Computed properties of KGaGeSeS3 (P1)

KGaGeSeS3 was modelled from NaGaGeS4 (I-4; itself a constructed crystal) by replacing 25% of the S by Se in an ordered pattern, then replacing Na by K.

Our DFT code relaxed the cell in r2SCAN, with our DFT code's soft PAW datasets, plane waves to 500 eV, Gaussian smearing of 0.02 eV. That geometry also served for the hybrid HSE06 (our DFT code). A copy was also relaxed with PBEsol (our DFT code).

Computing times, on virtual CPUs of a shared AMD EPYC server
Method | k-points | One run
r2SCAN (our DFT code) | 5×5×6 | 2.7 min on 1 CPU
PBEsol (our DFT code) | 5×5×6 | 89 s on 1 CPU
r2SCAN+D3(BJ)-ATM (our DFT code) | 5×5×6 | 73 s on 1 CPU
r2SCANh (VASP) | 3×3×3 | not given
HSE06 (our DFT code) | 3×3×3 | 64 s on 1 CPU
One run is the wall time to compute the 7-atom cell from scratch, at fixed geometry with those k-points, plus any analysis of its bands, orbitals and charges, which differs between methods.

The formation energy's elemental references include the S8 molecule.

Property | Method and value
Band gap (eV) | r2SCAN gives 2.85, HSE06 gives 3.46, PBEsol gives 2.37
Formation energy (eV/atom) | r2SCAN gives −0.833, PBEsol gives −0.696
Volume per atom (Å³) | r2SCAN gives 27.71, PBEsol gives 27.22
Mean static permittivity | r2SCAN gives 7.6, PBEsol gives 8.2
Bulk modulus (GPa) | PBEsol gives 21

In r2SCAN the gap is direct; the valence edge is mainly S p and Se p. mBEEF in the program VASP has no result, as its relaxation didn't settle in 14 steps.

At 0 K, r2SCAN finds no imaginary vibration at the zone centre.

data_KGaGeSeS3
_symmetry_space_group_name_H-M 'P1'
_symmetry_Int_Tables_number 1
_cell_length_a 6.326
_cell_length_b 6.376
_cell_length_c 6.45
_cell_angle_alpha 115.97
_cell_angle_beta 95.25
_cell_angle_gamma 117.08
loop_
_atom_site_label
_atom_site_fract_x
_atom_site_fract_y
_atom_site_fract_z
K1 0.9986 0.9852 0.0021
Se1 0.1788 0.5879 0.1199
S1 0.403 0.9234 0.8037
S2 0.5279 0.4102 0.5979
S3 0.8864 0.0852 0.4769
Ga1 0.504 0.0086 0.5058
Ge1 0.2515 0.4995 0.7437